Relaxed crystal structures

Ga(NH3)F3 (Aem2), relaxed in HSE06+D3:
{"group": "Aem2", "cell": {"a": 5.442, "b": 5.439, "c": 9.717}, "sites": [["Ga", "4c", 0.2489, 0.25, 0], ["F", "4a", 0, 0, 0.0159], ["F", "4b", 0.5, 0, 0.9808], ["F", "4c", 0.2127, 0.25, 0.8117], ["N", "4c", 0.2941, 0.25, 0.2013], ["H", "4c", 0.4747, 0.25, 0.2297], ["H", "8d", 0.2159, 0.4012, 0.2448]]}

CaGaF5 (C2/c), relaxed in HSE06+D3:
{"group": "C2/c", "cell": {"a": 8.894, "b": 6.404, "c": 7.551, "beta": 115.28}, "sites": [["Ga", "4a", 0, 0, 0], ["Ca", "4e", 0, 0.5439, 0.25], ["F", "4e", 0, 0.9258, 0.25], ["F", "8f", 0.0139, 0.7079, 0.972], ["F", "8f", 0.7727, 0.9778, 0.8821]]}

Ga2SiF6 (Fm-3m), relaxed in HSE06+D3:
{"group": "Fm-3m", "cell": {"a": 8.081}, "sites": [["Si", "4a", 0, 0, 0], ["Ga", "8c", 0.25, 0.25, 0.25], ["F", "24e", 0.2094, 0, 0]]}

GaHF2 (I4mm), relaxed in HSE06+D3:
{"group": "I4mm", "cell": {"a": 3.584, "c": 8.903}, "sites": [["Ga", "2a", 0, 0, 0.068], ["H", "2a", 0, 0, 0.2396], ["F", "4b", 0, 0.5, -0.0087]]}

GaHF2 (P4/nmm), relaxed in HSE06+D3:
{"group": "P4/nmm", "origin": 2, "cell": {"a": 5.057, "c": 4.555}, "sites": [["Ga", "2c", 0.25, 0.25, 0.1463], ["H", "2c", 0.25, 0.25, 0.4814], ["F", "4d", 0, 0, 0]]}

GaF3 (R-3c), relaxed in HSE06+D3:
{"group": "R-3c", "cell": {"a": 4.964, "c": 13.092}, "sites": [["Ga", "6b", 0, 0, 0], ["F", "18e", 0.614, 0, 0.25]]}

Ga(NH2)F2 (Imm2), relaxed in HSE06+D3:
{"group": "Imm2", "cell": {"a": 3.331, "b": 3.966, "c": 9.469}, "sites": [["Ga", "2a", 0, 0, 0], ["F", "2a", 0, 0, 0.1896], ["F", "2b", 0, 0.5, 1.0034], ["N", "2b", 0.5, 0, 0.8992], ["H", "4d", 0.5, 0.2033, 0.8329]]}

Ga(NH2)F2 (Imm2), relaxed in r2SCAN+rVV10:
{"group": "Imm2", "cell": {"a": 3.256, "b": 8.313, "c": 4.315}, "sites": [["Ga", "2a", 0, 0, 0], ["F", "4d", 0, 0.165, 0.2674], ["N", "2b", 0.5, 0, 0.7684], ["H", "4d", 0.5, 0.1, 0.6301]]}

Ga(NH2)F2 (Cmcm), relaxed in r2SCAN+rVV10:
{"group": "Cmcm", "cell": {"a": 3.928, "b": 9.514, "c": 5.936}, "sites": [["Ga", "4a", 0, 0, 0], ["F", "4b", 0, 0.5, 0], ["F", "4c", 0, 0.8578, 0.25], ["N", "4c", 0, 0.1311, 0.25], ["H", "8g", 0.2066, 0.1957, 0.25]]}

Ga(NH2)F2 (Amm2), relaxed in r2SCAN+rVV10:
{"group": "Amm2", "cell": {"a": 3.266, "b": 7.415, "c": 4.729}, "sites": [["Ga", "2a", 0, 0, 0], ["F", "4d", 0, 0.1772, 0.2618], ["N", "2b", 0.5, 0, 0.7898], ["H", "4e", 0.5, 0.1105, 0.6612]]}

Ga(NH2)F2 (Amm2), relaxed in HSE06+D3:
{"group": "Amm2", "cell": {"a": 3.309, "b": 3.929, "c": 8.993}, "sites": [["Ga", "2a", 0, 0, 0], ["N", "2b", 0.5, 0, 0.1086], ["H", "4e", 0.5, 0.2057, 0.1772], ["F", "2a", 0, 0, 0.489], ["F", "2a", 0, 0, 0.8002]]}

Ga(NH2)F2 (C2/m), relaxed in r2SCAN+rVV10:
{"group": "C2/m", "cell": {"a": 10.108, "b": 3.316, "c": 8.008, "beta": 111.48}, "sites": [["Ga", "4i", 0.0978, 0, 0.2035], ["F", "4i", 0.1143, 0, -0.0174], ["F", "4i", 0.2904, 0, 0.3336], ["N", "4i", 0.5541, 0, 0.2928], ["H", "4i", 0.4486, 0, 0.2773], ["H", "4i", 0.6125, 0, 0.4286]]}

Ga(NH2)F2 (C2/m), relaxed in HSE06+D3:
{"group": "C2/m", "cell": {"a": 10.123, "b": 3.324, "c": 8.078, "beta": 112.13}, "sites": [["Ga", "4i", 0.0998, 0, 0.2045], ["F", "4i", 0.1144, 0, -0.0147], ["F", "4i", 0.2929, 0, 0.3358], ["N", "4i", 0.5554, 0, 0.2914], ["H", "4i", 0.45, 0, 0.2746], ["H", "4i", 0.6128, 0, 0.4268]]}

Ga(NH2)F2 (Cmc21), relaxed in r2SCAN+rVV10:
{"group": "Cmc2_1", "cell": {"a": 3.95, "b": 10.009, "c": 5.976}, "sites": [["Ga", "4a", 0, 0.9456, 0], ["N", "4a", 0, 0.8999, 0.3116], ["F", "4a", 0, 0.8044, 0.8098], ["F", "4a", 0, 0.4507, 0.0069], ["H", "8b", 0.2059, 0.8403, 0.3395]]}

Ga(NH2)F2 (C2221), relaxed in HSE06+D3:
{"group": "C222_1", "cell": {"a": 8.972, "b": 4.816, "c": 4.531}, "sites": [["Ga", "4a", 0.1497, 0, 0], ["N", "4b", 0, 0.1802, 0.25], ["F", "8c", 0.1867, 0.3195, 0.7298], ["H", "8c", 0.0559, 0.306, 0.39]]}
